Relaxed point defects in Ir2Si3Te3 (R-3)

Each is one defect in a periodic cell, named by the atoms that it adds and removes. Nearby atoms may have rearranged, and its site needn't be the most stable one. Unless it was free, the lattice is the bulk crystal's, which may come from another functional.

One Ir vacancy (Ir15Si24Te24, charge +3), relaxed in r2SCAN+rVV10:
63
Lattice="-6.2213 -10.7756 0 -12.4426 0 0 0 -7.1838 -10.2626" pbc="T T T"
Te -8.4 -15.698 -9.18
Te -13.3 -10.21 -9.172
Te -9.412 -6.421 -9.165
Ir -12.444 -14.369 -8.792
Ir -6.135 -14.314 -8.84
Ir -9.348 -9.065 -8.825
Ir -3.176 -8.916 -8.831
Si -4.164 -13.028 -8.561
Si -9.208 -11.421 -8.568
Si -5.288 -7.863 -8.562
Si -17.376 -15.85 -7.657
Si -11.282 -9.383 -7.671
Si -2.483 -7.074 -7.692
Si -10.376 -14.365 -7.633
Si -13.479 -12.581 -7.628
Si -7.25 -5.373 -7.624
Si -7.191 -13.679 -6.823
Si -3.206 -10.16 -6.811
Si -8.261 -8.476 -6.809
Ir -9.264 -12.626 -6.546
Ir -15.538 -12.485 -6.54
Ir -6.304 -7.21 -6.541
Te -11.585 -11.461 -6.129
Te -4.131 -5.775 -6.132
Te -9.17 -4.299 -6.129
Te -13.748 -8.883 -5.274
Te -13.226 -5.203 -5.317
Te -10.316 -7.473 -5.243
Te -5.376 -12.774 -5.135
Te -8.372 -10.502 -5.134
Te -4.899 -9.042 -5.127
Te -9.32 -13.601 -4.054
Te -14.654 -12.073 -4.051
Te -7.103 -6.669 -4.048
Ir -12.358 -10.738 -3.728
Ir -3.102 -5.476 -3.736
Ir -9.396 -5.338 -3.729
Ir -6.215 -10.772 -3.643
Si -10.373 -9.459 -3.456
Si -11.484 -4.25 -3.454
Si -15.449 -7.827 -3.449
Si -11.379 -12.593 -2.664
Si -5.197 -5.387 -2.67
Si -8.285 -3.56 -2.656
Si -16.608 -10.804 -2.467
Si -7.225 -8.986 -2.467
Si -1.038 -1.763 -2.465
Si -13.424 -10.088 -1.723
Si -9.435 -6.582 -1.729
Si -14.454 -4.893 -1.734
Ir -6.213 -3.591 -1.495
Ir -15.502 -9.036 -1.403
Ir -9.309 -8.903 -1.411
Ir -12.509 -3.616 -1.414
Te -5.351 -7.707 -1.091
Te -10.233 -2.269 -1.071
Te -3.067 -0.764 -1.072
Te -11.603 -9.195 -0.024
Te -14.607 -6.899 -0.016
Te -11.112 -5.452 -0.015
Te -7.527 -5.329 -0.023
Te -4.05 -3.847 -0.019
Te -7.08 -1.596 -0.004

One Ir vacancy (Ir15Si24Te24, charge -1, atomic moments summing to 1.3 μB), relaxed in r2SCAN+rVV10:
63
Lattice="-6.2213 -10.7756 0 -12.4426 0 0 0 -7.1838 -10.2626" pbc="T T T"
Te -15.592 -17.181 -9.179
Te -8.414 -15.709 -9.179
Te -13.295 -10.222 -9.165
Ir -12.438 -14.365 -8.776
Ir -6.138 -14.327 -8.844
Ir -9.332 -9.057 -8.841
Ir -3.185 -8.933 -8.843
Si -4.17 -13.081 -8.554
Si -9.235 -11.387 -8.552
Si -5.252 -7.852 -8.552
Si -17.593 -16.115 -7.693
Si -11.373 -9.012 -7.694
Si -2.181 -7.171 -7.689
Si -10.37 -14.39 -7.619
Si -13.451 -12.569 -7.611
Si -7.27 -5.366 -7.614
Si -7.193 -13.724 -6.823
Si -3.182 -10.154 -6.823
Si -8.284 -8.454 -6.817
Ir -9.264 -12.633 -6.55
Ir -15.53 -12.488 -6.549
Ir -6.305 -7.206 -6.543
Te -11.57 -11.343 -6.196
Te -4.054 -5.832 -6.177
Te -9.26 -4.342 -6.19
Te -13.722 -8.84 -5.208
Te -10.361 -7.455 -5.182
Te -13.226 -5.263 -5.188
Te -5.376 -12.789 -5.144
Te -8.377 -10.496 -5.145
Te -4.894 -9.041 -5.136
Te -9.336 -13.607 -4.064
Te -14.645 -12.069 -4.068
Te -7.103 -6.661 -4.052
Ir -12.359 -10.743 -3.725
Ir -3.112 -5.466 -3.721
Ir -9.395 -5.335 -3.719
Ir -6.215 -10.774 -3.645
Si -10.385 -9.45 -3.45
Si -15.431 -7.819 -3.454
Si -11.496 -4.269 -3.445
Si -11.384 -12.595 -2.679
Si -5.204 -5.385 -2.672
Si -8.288 -3.557 -2.667
Si -16.595 -10.801 -2.48
Si -7.226 -8.982 -2.471
Si -1.045 -1.767 -2.469
Si -13.415 -10.093 -1.729
Si -9.431 -6.573 -1.722
Si -14.471 -4.878 -1.724
Ir -6.219 -3.588 -1.504
Ir -15.489 -9.029 -1.422
Ir -9.313 -8.902 -1.416
Ir -12.514 -3.612 -1.412
Te -5.352 -7.717 -1.078
Te -10.234 -2.262 -1.064
Te -3.071 -0.771 -1.071
Te -11.6 -9.19 -0.017
Te -14.596 -6.901 -0.02
Te -11.117 -5.448 -0.008
Te -7.546 -5.319 -0.011
Te -4.059 -3.878 -0.007
Te -7.056 -1.576 -0.005

One Ir vacancy (Ir15Si24Te24, charge -3), relaxed in r2SCAN+rVV10:
63
Lattice="-6.2213 -10.7756 0 -12.4426 0 0 0 -7.1838 -10.2626" pbc="T T T"
Te -15.592 -17.163 -9.172
Te -8.436 -15.719 -9.169
Te -13.276 -10.235 -9.16
Ir -3.192 -8.934 -8.852
Ir -12.438 -14.366 -8.777
Ir -6.135 -14.321 -8.846
Ir -9.339 -9.068 -8.842
Si -4.165 -13.099 -8.556
Si -9.257 -11.385 -8.55
Si -5.235 -7.836 -8.555
Si -11.381 -8.933 -7.672
Si -2.091 -7.226 -7.653
Si -10.371 -14.399 -7.622
Si -13.447 -12.565 -7.613
Si -11.417 -5.353 -7.648
Si -7.273 -5.364 -7.615
Si -7.192 -13.732 -6.829
Si -3.18 -10.146 -6.834
Si -8.298 -8.451 -6.82
Ir -9.26 -12.642 -6.55
Ir -15.529 -12.476 -6.557
Ir -6.316 -7.207 -6.549
Te -15.456 -15.104 -6.187
Te -11.573 -11.348 -6.201
Te -4.056 -5.832 -6.188
Te -13.722 -8.849 -5.197
Te -10.341 -7.442 -5.182
Te -13.232 -5.266 -5.185
Te -5.372 -12.788 -5.149
Te -8.38 -10.497 -5.146
Te -4.897 -9.038 -5.141
Te -9.332 -13.611 -4.064
Te -14.653 -12.049 -4.066
Te -7.111 -6.665 -4.055
Ir -12.357 -10.757 -3.717
Ir -3.118 -5.465 -3.717
Ir -9.39 -5.328 -3.711
Ir -6.216 -10.774 -3.641
Si -10.392 -9.446 -3.456
Si -15.419 -7.824 -3.466
Si -11.507 -4.278 -3.458
Si -11.377 -12.598 -2.678
Si -5.205 -5.39 -2.668
Si -8.292 -3.547 -2.662
Si -16.588 -10.8 -2.482
Si -7.231 -8.977 -2.476
Si -1.046 -1.772 -2.471
Si -13.415 -10.106 -1.724
Si -9.433 -6.568 -1.723
Si -14.48 -4.877 -1.725
Ir -6.217 -3.585 -1.511
Ir -15.485 -9.025 -1.429
Ir -9.318 -8.898 -1.424
Ir -12.517 -3.618 -1.42
Te -5.354 -7.721 -1.073
Te -10.236 -2.263 -1.06
Te -3.068 -0.772 -1.072
Te -11.601 -9.188 -0.022
Te -14.595 -6.901 -0.025
Te -11.122 -5.453 -0.015
Te -7.559 -5.318 -0.02
Te -4.056 -3.894 -0.014
Te -7.049 -1.569 -0.006

One Ir vacancy (Ir15Si24Te24, charge +2, atomic moments summing to 0.6 μB), relaxed in r2SCAN+rVV10:
63
Lattice="-6.2213 -10.7756 0 -12.4426 0 0 0 -7.1838 -10.2626" pbc="T T T"
Te -15.602 -17.189 -9.189
Te -8.385 -15.702 -9.179
Te -13.306 -10.217 -9.17
Ir -12.437 -14.368 -8.786
Ir -6.125 -14.317 -8.844
Ir -9.35 -9.052 -8.829
Ir -3.176 -8.919 -8.832
Si -4.161 -13.051 -8.555
Si -9.214 -11.404 -8.562
Si -5.285 -7.864 -8.557
Si -17.451 -15.97 -7.69
Si -11.314 -9.286 -7.666
Si -2.44 -7.085 -7.692
Si -10.369 -14.367 -7.629
Si -13.468 -12.585 -7.617
Si -7.261 -5.372 -7.624
Si -7.184 -13.704 -6.82
Si -3.206 -10.167 -6.817
Si -8.275 -8.461 -6.81
Ir -9.255 -12.628 -6.548
Ir -15.532 -12.493 -6.54
Ir -6.306 -7.207 -6.539
Te -11.571 -11.428 -6.152
Te -9.218 -4.325 -6.16
Te -4.12 -5.782 -6.136
Te -13.744 -8.876 -5.281
Te -10.347 -7.469 -5.209
Te -13.239 -5.233 -5.247
Te -5.375 -12.782 -5.134
Te -8.371 -10.494 -5.138
Te -4.896 -9.041 -5.133
Te -9.323 -13.596 -4.055
Te -14.647 -12.075 -4.056
Te -7.105 -6.666 -4.048
Ir -12.352 -10.734 -3.735
Ir -3.11 -5.463 -3.73
Ir -9.4 -5.339 -3.725
Ir -6.211 -10.771 -3.644
Si -15.44 -7.813 -3.461
Si -10.369 -9.454 -3.449
Si -11.485 -4.254 -3.444
Si -11.385 -12.595 -2.67
Si -5.205 -5.386 -2.668
Si -8.288 -3.561 -2.661
Si -16.599 -10.798 -2.473
Si -7.22 -8.983 -2.465
Si -1.037 -1.759 -2.465
Si -13.411 -10.084 -1.733
Si -9.431 -6.58 -1.723
Si -14.457 -4.882 -1.733
Ir -6.219 -3.589 -1.492
Ir -15.482 -9.028 -1.425
Ir -9.304 -8.906 -1.405
Ir -12.51 -3.608 -1.409
Te -5.341 -7.714 -1.086
Te -10.233 -2.263 -1.071
Te -3.07 -0.769 -1.074
Te -11.599 -9.194 -0.019
Te -14.596 -6.896 -0.019
Te -11.113 -5.448 -0.011
Te -7.534 -5.325 -0.015
Te -4.055 -3.855 -0.012
Te -7.079 -1.591 -0.003

One Si vacancy (Ir16Si23Te24, charge +2), loosely relaxed in r2SCAN+rVV10:
63
Lattice="-6.2213 -10.7756 0 -12.4426 0 0 0 -7.1838 -10.2626" pbc="T T T"
Te -7.558 -12.537 -10.242
Te -4.359 -10.999 -9.929
Te -15.556 -17.139 -9.216
Te -8.454 -15.708 -9.175
Te -13.345 -10.287 -9.198
Ir -9.355 -9.05 -8.853
Ir -6.152 -14.38 -8.831
Ir -12.46 -14.346 -8.803
Ir -3.201 -8.942 -8.832
Si -5.257 -7.787 -8.566
Si -4.196 -13.124 -8.5
Si -9.238 -11.385 -8.526
Si -17.598 -16.209 -7.785
Si -11.444 -8.989 -7.798
Si -2.016 -7.186 -7.809
Si -10.419 -14.368 -7.594
Si -13.467 -12.593 -7.609
Si -7.271 -5.338 -7.622
Si -7.2 -13.731 -6.815
Si -3.162 -10.174 -6.802
Si -8.265 -8.454 -6.847
Ir -12.432 -7.199 -6.617
Ir -9.271 -12.631 -6.523
Ir -15.53 -12.516 -6.525
Ir -6.292 -7.184 -6.544
Te -11.575 -11.324 -6.212
Te -4.013 -5.867 -6.173
Te -9.284 -4.377 -6.199
Te -4.917 -9.067 -5.165
Te -5.375 -12.787 -5.143
Te -8.376 -10.509 -5.142
Te -13.754 -8.935 -5.136
Te -10.276 -7.476 -5.115
Te -13.276 -5.203 -5.084
Te -7.093 -6.67 -4.053
Te -14.638 -12.119 -4.049
Te -3.139 -2.88 -4.013
Ir -3.177 -5.528 -3.786
Ir -12.364 -10.762 -3.725
Ir -9.374 -5.352 -3.723
Ir -6.215 -10.781 -3.637
Si -15.522 -7.856 -3.493
Si -10.385 -9.51 -3.429
Si -11.411 -4.221 -3.429
Si -11.376 -12.603 -2.66
Si -5.228 -5.432 -2.653
Si -8.25 -3.596 -2.662
Si -16.59 -10.79 -2.477
Si -7.234 -9.001 -2.462
Si -0.988 -1.734 -2.407
Si -13.426 -10.062 -1.754
Si -9.437 -6.598 -1.73
Ir -6.192 -3.601 -1.457
Ir -15.496 -8.999 -1.442
Ir -9.322 -8.922 -1.41
Ir -12.397 -3.558 -1.403
Te -5.359 -7.73 -1.065
Te -10.217 -2.271 -1.072
Te -3.083 -0.791 -1.058
Te -14.56 -6.607 -0.288
Te -11.623 -9.168 -0.035
Te -11.089 -5.445 -0.005
Te -7.085 -1.541 -0.009

One Si vacancy (Ir16Si23Te24, charge +1, atomic moments summing to 0.7 μB), relaxed in r2SCAN+rVV10:
63
Lattice="-6.2213 -10.7756 0 -12.4426 0 0 0 -7.1838 -10.2626" pbc="T T T"
Te -7.553 -12.526 -10.248
Te -4.292 -11 -10.005
Te -15.566 -17.149 -9.207
Te -8.442 -15.704 -9.179
Te -13.341 -10.275 -9.194
Ir -12.458 -14.352 -8.801
Ir -6.152 -14.366 -8.836
Ir -9.358 -9.056 -8.845
Ir -3.182 -8.915 -8.823
Si -5.252 -7.805 -8.556
Si -4.179 -13.11 -8.537
Si -9.247 -11.396 -8.535
Si -17.603 -16.199 -7.785
Si -11.446 -9 -7.79
Si -2.011 -7.171 -7.8
Si -10.417 -14.37 -7.592
Si -13.467 -12.589 -7.616
Si -7.272 -5.341 -7.622
Si -7.198 -13.719 -6.825
Si -3.177 -10.167 -6.816
Si -8.267 -8.454 -6.843
Ir -12.429 -7.196 -6.612
Ir -9.27 -12.633 -6.523
Ir -15.537 -12.508 -6.539
Ir -6.296 -7.185 -6.541
Te -11.58 -11.333 -6.207
Te -4.014 -5.87 -6.168
Te -9.291 -4.371 -6.204
Te -4.92 -9.065 -5.159
Te -5.377 -12.782 -5.147
Te -8.379 -10.505 -5.139
Te -13.752 -8.936 -5.132
Te -10.275 -7.474 -5.114
Te -13.273 -5.2 -5.087
Te -14.64 -12.115 -4.06
Te -7.091 -6.66 -4.048
Te -3.124 -2.883 -4.007
Ir -3.17 -5.531 -3.778
Ir -12.362 -10.765 -3.719
Ir -9.378 -5.345 -3.724
Ir -6.222 -10.779 -3.639
Si -15.517 -7.859 -3.483
Si -10.389 -9.507 -3.423
Si -11.416 -4.223 -3.427
Si -11.378 -12.61 -2.656
Si -5.225 -5.411 -2.653
Si -8.262 -3.588 -2.67
Si -16.6 -10.797 -2.475
Si -7.233 -8.991 -2.462
Si -1.002 -1.744 -2.422
Si -13.424 -10.086 -1.734
Si -9.422 -6.583 -1.714
Ir -6.222 -3.599 -1.477
Ir -15.499 -9.02 -1.436
Ir -9.321 -8.914 -1.41
Ir -12.407 -3.561 -1.404
Te -5.355 -7.73 -1.067
Te -10.229 -2.273 -1.067
Te -3.081 -0.784 -1.056
Te -14.572 -6.667 -0.24
Te -11.618 -9.173 -0.029
Te -11.1 -5.447 -0.008
Te -7.085 -1.559 -0.002

One Si vacancy (Ir16Si23Te24, charge -1, atomic moments summing to 0.7 μB), relaxed in r2SCAN+rVV10:
63
Lattice="-6.2213 -10.7756 0 -12.4426 0 0 0 -7.1838 -10.2626" pbc="T T T"
Te -7.087 -8.763 -10.253
Te -7.538 -12.511 -10.247
Te -4.097 -11.031 -10.216
Te -15.574 -17.158 -9.19
Te -8.422 -15.698 -9.185
Te -13.348 -10.26 -9.187
Ir -12.448 -14.374 -8.781
Ir -6.141 -14.35 -8.842
Ir -9.374 -9.061 -8.835
Ir -3.187 -8.902 -8.817
Si -4.147 -13.061 -8.61
Si -9.25 -11.404 -8.534
Si -5.254 -7.832 -8.54
Si -17.61 -16.187 -7.778
Si -11.465 -8.999 -7.786
Si -2.046 -7.153 -7.782
Si -10.396 -14.395 -7.595
Si -13.471 -12.6 -7.62
Si -7.28 -5.354 -7.618
Si -7.197 -13.719 -6.831
Si -3.219 -10.168 -6.842
Si -8.285 -8.46 -6.833
Ir -15.54 -12.499 -6.553
Ir -12.439 -7.188 -6.607
Ir -9.269 -12.64 -6.52
Ir -6.318 -7.203 -6.544
Te -11.587 -11.339 -6.202
Te -4.028 -5.865 -6.205
Te -9.3 -4.364 -6.206
Te -5.378 -12.78 -5.154
Te -8.393 -10.504 -5.131
Te -4.913 -9.046 -5.144
Te -13.765 -8.928 -5.121
Te -10.289 -7.475 -5.108
Te -13.281 -5.195 -5.074
Te -14.652 -12.109 -4.066
Te -7.077 -6.648 -4.042
Te -3.115 -2.877 -3.997
Ir -3.173 -5.511 -3.789
Ir -12.364 -10.765 -3.71
Ir -9.387 -5.345 -3.723
Ir -6.228 -10.776 -3.645
Si -10.399 -9.504 -3.409
Si -15.476 -7.807 -3.425
Si -11.432 -4.233 -3.431
Si -8.266 -3.585 -2.685
Si -11.385 -12.611 -2.645
Si -5.185 -5.37 -2.636
Si -16.615 -10.797 -2.47
Si -7.226 -8.981 -2.462
Si -1.03 -1.759 -2.453
Si -13.423 -10.109 -1.709
Si -9.408 -6.571 -1.701
Ir -6.255 -3.588 -1.484
Ir -15.498 -9.042 -1.416
Ir -9.315 -8.908 -1.41
Ir -12.427 -3.568 -1.41
Te -5.345 -7.727 -1.064
Te -10.244 -2.278 -1.067
Te -3.077 -0.78 -1.051
Te -14.549 -6.755 -0.174
Te -11.611 -9.187 -0.015
Te -11.113 -5.453 0

One Si vacancy (Ir16Si23Te24, charge -3, atomic moments summing to 0.7 μB), relaxed in r2SCAN+rVV10:
63
Lattice="-6.2213 -10.7756 0 -12.4426 0 0 0 -7.1838 -10.2626" pbc="T T T"
Te -7.536 -12.512 -10.25
Te -4.104 -11.04 -10.189
Te -7.07 -8.766 -10.246
Te -15.58 -17.168 -9.189
Te -8.421 -15.695 -9.196
Te -13.34 -10.255 -9.215
Ir -12.454 -14.369 -8.777
Ir -6.143 -14.357 -8.836
Ir -9.35 -9.056 -8.825
Ir -3.181 -8.902 -8.815
Si -4.147 -13.08 -8.602
Si -9.253 -11.403 -8.542
Si -5.249 -7.836 -8.543
Si -17.619 -16.191 -7.773
Si -11.46 -8.991 -7.803
Si -2.072 -7.139 -7.775
Si -10.394 -14.398 -7.617
Si -13.475 -12.588 -7.632
Si -7.287 -5.355 -7.622
Si -7.203 -13.734 -6.819
Si -3.229 -10.168 -6.844
Si -8.286 -8.472 -6.818
Ir -15.538 -12.497 -6.552
Ir -12.445 -7.19 -6.608
Ir -6.328 -7.211 -6.556
Ir -9.272 -12.641 -6.531
Te -4.046 -5.854 -6.257
Te -11.589 -11.338 -6.208
Te -9.299 -4.363 -6.197
Te -5.38 -12.785 -5.152
Te -8.394 -10.516 -5.125
Te -4.913 -9.047 -5.15
Te -13.771 -8.922 -5.109
Te -10.293 -7.472 -5.105
Te -13.303 -5.207 -5.057
Te -14.651 -12.11 -4.065
Te -7.069 -6.648 -4.035
Te -3.112 -2.895 -3.998
Ir -3.214 -5.511 -3.875
Ir -12.363 -10.767 -3.71
Ir -9.39 -5.344 -3.71
Ir -6.225 -10.777 -3.646
Si -10.396 -9.513 -3.415
Si -15.422 -7.729 -3.371
Si -11.46 -4.254 -3.407
Si -11.378 -12.623 -2.658
Si -8.279 -3.571 -2.659
Si -5.129 -5.351 -2.639
Si -16.604 -10.793 -2.47
Si -7.22 -8.985 -2.462
Si -1.019 -1.782 -2.459
Si -13.426 -10.112 -1.705
Si -9.41 -6.571 -1.696
Ir -6.246 -3.59 -1.486
Ir -15.495 -9.037 -1.41
Ir -9.318 -8.911 -1.417
Ir -12.413 -3.549 -1.409
Te -5.35 -7.74 -1.057
Te -10.205 -2.251 -1.062
Te -3.072 -0.789 -1.059
Te -14.581 -6.763 -0.128
Te -11.615 -9.183 -0.017
Te -11.13 -5.445 -0.016

One Te vacancy (Ir16Si24Te23, charge +2), relaxed in r2SCAN+rVV10:
63
Lattice="-6.2213 -10.7756 0 -12.4426 0 0 0 -7.1838 -10.2626" pbc="T T T"
Te -4.028 -11.129 -10.239
Te -7.046 -8.779 -10.248
Te -15.549 -17.1 -9.219
Te -8.429 -15.702 -9.214
Te -13.298 -10.235 -9.18
Ir -9.338 -9.027 -8.855
Ir -3.16 -8.939 -8.855
Ir -12.407 -14.379 -8.752
Ir -6.168 -14.312 -8.819
Si -9.25 -11.36 -8.556
Si -5.239 -7.858 -8.552
Si -4.435 -12.914 -8.349
Si -17.6 -16.175 -7.79
Si -11.423 -8.961 -7.804
Si -2.046 -7.165 -7.811
Si -10.387 -14.384 -7.624
Si -13.466 -12.569 -7.626
Si -7.248 -5.344 -7.567
Si -7.23 -13.716 -6.804
Si -3.175 -10.146 -6.832
Si -8.268 -8.449 -6.843
Ir -9.299 -12.624 -6.556
Ir -12.435 -7.182 -6.63
Ir -15.562 -12.49 -6.542
Ir -6.29 -7.205 -6.541
Te -11.591 -11.308 -6.228
Te -4.019 -5.857 -6.206
Te -9.297 -4.363 -6.196
Te -4.907 -9.048 -5.156
Te -5.394 -12.798 -5.107
Te -8.374 -10.499 -5.146
Te -13.745 -8.924 -5.142
Te -10.279 -7.463 -5.126
Te -13.276 -5.193 -5.123
Te -9.37 -13.597 -4.069
Te -14.625 -12.117 -4.074
Te -7.082 -6.649 -4.049
Ir -12.352 -10.771 -3.732
Ir -3.119 -5.5 -3.714
Ir -9.384 -5.338 -3.717
Ir -6.207 -10.768 -3.64
Si -15.496 -7.861 -3.474
Si -10.391 -9.495 -3.428
Si -11.454 -4.276 -3.418
Si -11.391 -12.614 -2.658
Si -5.217 -5.405 -2.659
Si -8.262 -3.58 -2.655
Si -16.577 -10.827 -2.513
Si -7.201 -8.967 -2.446
Si -1.048 -1.736 -2.444
Si -2.034 -4.709 -1.864
Si -13.429 -10.175 -1.737
Si -9.433 -6.58 -1.721
Ir -15.511 -9.105 -1.472
Ir -6.204 -3.611 -1.479
Ir -9.307 -8.907 -1.419
Ir -12.525 -3.621 -1.408
Te -10.232 -2.262 -1.072
Te -3.082 -0.77 -1.066
Te -5.27 -7.669 -1.037
Te -11.619 -9.176 -0.042
Te -11.14 -5.472 -0.02
Te -7.57 -5.325 0.001

One Te vacancy (Ir16Si24Te23, charge -2), loosely relaxed in r2SCAN+rVV10:
63
Lattice="-6.2213 -10.7756 0 -12.4426 0 0 0 -7.1838 -10.2626" pbc="T T T"
Te -11.15 -12.672 -10.24
Te -4.025 -11.155 -10.242
Te -15.56 -17.128 -9.236
Te -8.389 -15.709 -9.21
Te -13.323 -10.246 -9.216
Ir -9.352 -9.045 -8.856
Ir -3.173 -8.938 -8.857
Ir -6.138 -14.314 -8.827
Ir -12.372 -14.369 -8.701
Si -9.253 -11.373 -8.551
Si -5.241 -7.811 -8.573
Si -4.435 -12.868 -8.36
Si -17.585 -16.187 -7.809
Si -13.604 -12.658 -7.781
Si -11.439 -8.989 -7.808
Si -2.058 -7.166 -7.805
Si -13.482 -16.089 -7.624
Si -10.378 -14.378 -7.593
Si -8.269 -8.444 -6.862
Si -7.225 -13.719 -6.816
Si -3.217 -10.134 -6.829
Ir -12.437 -7.182 -6.639
Ir -6.316 -7.197 -6.564
Ir -9.258 -12.607 -6.533
Ir -15.594 -12.464 -6.516
Te -11.618 -11.331 -6.26
Te -3.999 -5.881 -6.254
Te -9.293 -4.348 -6.194
Te -5.407 -12.795 -5.076
Te -8.382 -10.474 -5.128
Te -4.913 -9.033 -5.141
Te -13.755 -8.906 -5.138
Te -10.282 -7.458 -5.126
Te -13.278 -5.177 -5.146
Te -9.361 -13.597 -4.061
Te -14.634 -12.094 -4.065
Te -7.068 -6.635 -4.051
Ir -3.113 -5.453 -3.763
Ir -12.352 -10.748 -3.74
Ir -9.386 -5.337 -3.711
Ir -6.219 -10.769 -3.607
Si -10.384 -9.493 -3.432
Si -15.388 -7.752 -3.375
Si -11.468 -4.288 -3.416
Si -11.394 -12.596 -2.672
Si -5.182 -5.373 -2.675
Si -8.275 -3.556 -2.654
Si -1.061 -1.804 -2.457
Si -16.595 -10.784 -2.439
Si -7.188 -8.948 -2.427
Si -14.388 -5.191 -1.751
Si -13.4 -10.085 -1.734
Si -9.431 -6.571 -1.699
Ir -15.475 -9.037 -1.456
Ir -6.21 -3.596 -1.495
Ir -9.307 -8.9 -1.416
Ir -12.542 -3.69 -1.426
Te -10.258 -2.28 -1.086
Te -3.095 -0.775 -1.072
Te -5.218 -7.627 -1.043
Te -11.639 -9.139 -0.017
Te -7.56 -5.321 -0.005
Te -7.059 -1.572 -0.005

One Te vacancy (Ir16Si24Te23, charge -4), loosely relaxed in r2SCAN+rVV10:
63
Lattice="-6.2213 -10.7756 0 -12.4426 0 0 0 -7.1838 -10.2626" pbc="T T T"
Te -11.159 -12.659 -10.236
Te -4.061 -11.118 -10.205
Te -15.529 -17.102 -9.24
Te -8.397 -15.714 -9.22
Te -13.311 -10.218 -9.242
Ir -6.148 -14.322 -8.836
Ir -9.33 -9.035 -8.848
Ir -3.176 -8.917 -8.845
Ir -12.372 -14.369 -8.701
Si -9.259 -11.373 -8.56
Si -5.244 -7.799 -8.569
Si -4.461 -12.852 -8.375
Si -17.578 -16.188 -7.814
Si -13.641 -12.667 -7.842
Si -11.429 -8.982 -7.821
Si -2.06 -7.159 -7.796
Si -13.487 -16.089 -7.623
Si -10.389 -14.397 -7.584
Si -8.268 -8.443 -6.852
Si -7.234 -13.725 -6.822
Si -3.226 -10.125 -6.821
Ir -12.433 -7.18 -6.641
Ir -6.314 -7.197 -6.56
Ir -9.27 -12.615 -6.543
Ir -15.605 -12.463 -6.543
Te -11.633 -11.328 -6.281
Te -3.981 -5.902 -6.227
Te -9.3 -4.347 -6.208
Te -8.407 -10.471 -5.153
Te -5.413 -12.795 -5.097
Te -4.916 -9.036 -5.135
Te -13.758 -8.897 -5.121
Te -10.276 -7.452 -5.132
Te -13.273 -5.172 -5.137
Te -9.368 -13.605 -4.058
Te -14.625 -12.125 -4.09
Te -7.06 -6.629 -4.048
Ir -12.354 -10.758 -3.753
Ir -3.083 -5.443 -3.724
Ir -9.385 -5.328 -3.715
Ir -6.259 -10.79 -3.638
Si -10.392 -9.493 -3.446
Si -11.467 -4.271 -3.415
Si -15.243 -7.703 -3.225
Si -11.399 -12.603 -2.679
Si -8.265 -3.551 -2.668
Si -5.146 -5.387 -2.643
Si -16.652 -10.816 -2.451
Si -1.067 -1.798 -2.471
Si -7.195 -8.95 -2.449
Si -13.421 -10.074 -1.751
Si -9.448 -6.561 -1.705
Si -14.35 -5.226 -1.607
Ir -15.514 -9.125 -1.468
Ir -12.528 -3.624 -1.452
Ir -6.209 -3.602 -1.495
Ir -9.32 -8.895 -1.43
Te -10.181 -2.328 -1.088
Te -3.102 -0.77 -1.074
Te -5.202 -7.666 -1.041
Te -11.658 -9.13 -0.033
Te -7.562 -5.328 -0.013
Te -7.057 -1.569 -0.007

One Te vacancy (Ir16Si24Te23, charge +1, atomic moments summing to 0.5 μB), relaxed in r2SCAN+rVV10:
63
Lattice="-6.2213 -10.7756 0 -12.4426 0 0 0 -7.1838 -10.2626" pbc="T T T"
Te -7.563 -12.512 -10.26
Te -4.025 -11.135 -10.238
Te -7.044 -8.783 -10.245
Te -15.55 -17.129 -9.211
Te -8.422 -15.71 -9.209
Te -13.298 -10.23 -9.184
Ir -3.161 -8.939 -8.852
Ir -12.428 -14.376 -8.768
Ir -6.156 -14.322 -8.825
Ir -9.34 -9.04 -8.849
Si -9.252 -11.373 -8.554
Si -5.236 -7.836 -8.559
Si -4.428 -12.918 -8.348
Si -17.594 -16.187 -7.792
Si -11.422 -8.972 -7.797
Si -2.042 -7.167 -7.805
Si -13.518 -12.603 -7.683
Si -10.41 -14.375 -7.625
Si -7.263 -5.335 -7.603
Si -7.232 -13.726 -6.814
Si -3.183 -10.143 -6.829
Si -8.261 -8.448 -6.846
Ir -9.286 -12.626 -6.551
Ir -12.433 -7.186 -6.625
Ir -15.577 -12.482 -6.528
Ir -6.291 -7.192 -6.547
Te -11.606 -11.332 -6.244
Te -4.003 -5.857 -6.205
Te -9.298 -4.36 -6.196
Te -4.911 -9.041 -5.152
Te -5.404 -12.796 -5.101
Te -8.377 -10.491 -5.146
Te -13.745 -8.926 -5.143
Te -10.275 -7.462 -5.123
Te -13.271 -5.192 -5.125
Te -9.37 -13.599 -4.068
Te -14.624 -12.112 -4.07
Te -7.08 -6.642 -4.051
Ir -12.351 -10.768 -3.738
Ir -3.106 -5.505 -3.711
Ir -9.384 -5.336 -3.713
Ir -6.21 -10.763 -3.632
Si -15.478 -7.856 -3.459
Si -10.388 -9.496 -3.431
Si -11.452 -4.267 -3.417
Si -11.392 -12.61 -2.66
Si -5.207 -5.406 -2.662
Si -8.26 -3.575 -2.655
Si -16.578 -10.814 -2.496
Si -7.204 -8.959 -2.446
Si -1.054 -1.734 -2.444
Si -2.025 -4.711 -1.856
Si -13.407 -10.163 -1.729
Si -9.435 -6.575 -1.711
Ir -15.492 -9.093 -1.459
Ir -6.199 -3.613 -1.482
Ir -9.311 -8.903 -1.418
Ir -12.52 -3.613 -1.408
Te -10.226 -2.268 -1.069
Te -3.089 -0.766 -1.063
Te -5.261 -7.669 -1.042
Te -11.634 -9.169 -0.046
Te -11.15 -5.474 -0.012
